Relaxed crystal structures

ThAuH (Cmcm), relaxed in r2SCAN:
{"group": "Cmcm", "cell": {"a": 3.951, "b": 12.491, "c": 4.372}, "sites": [["Th", "4c", 0, 0.1493, 0.25], ["Au", "4c", 0, 0.4288, 0.25], ["H", "4c", 0, 0.754, 0.25]]}

CaAuH (Cmcm), relaxed in r2SCAN:
{"group": "Cmcm", "cell": {"a": 3.814, "b": 12.095, "c": 4.471}, "sites": [["Ca", "4c", 0, 0.1575, 0.25], ["Au", "4c", 0, 0.435, 0.25], ["H", "4c", 0, 0.761, 0.25]]}

BaAuH (P4/nmm), relaxed in r2SCAN:
{"group": "P4/nmm", "origin": 2, "cell": {"a": 4.275, "c": 8.029}, "sites": [["Ba", "2c", 0.25, 0.25, 0.1932], ["Au", "2c", 0.25, 0.25, 0.6027], ["H", "2a", 0.75, 0.25, 0]]}

BaAuSb (F-43m), relaxed in r2SCANh:
{"group": "F-43m", "cell": {"a": 7.278}, "sites": [["Ba", "4a", 0, 0, 0], ["Sb", "4b", 0.5, 0.5, 0.5], ["Au", "4c", 0.25, 0.25, 0.25]]}

ScAuPb (F-43m), relaxed in r2SCANh:
{"group": "F-43m", "cell": {"a": 6.555}, "sites": [["Sc", "4a", 0, 0, 0], ["Pb", "4b", 0.5, 0.5, 0.5], ["Au", "4c", 0.25, 0.25, 0.25]]}

ThAuIn (F-43m), relaxed in r2SCANh:
{"group": "F-43m", "cell": {"a": 6.884}, "sites": [["Th", "4a", 0, 0, 0], ["In", "4b", 0.5, 0.5, 0.5], ["Au", "4c", 0.25, 0.25, 0.25]]}
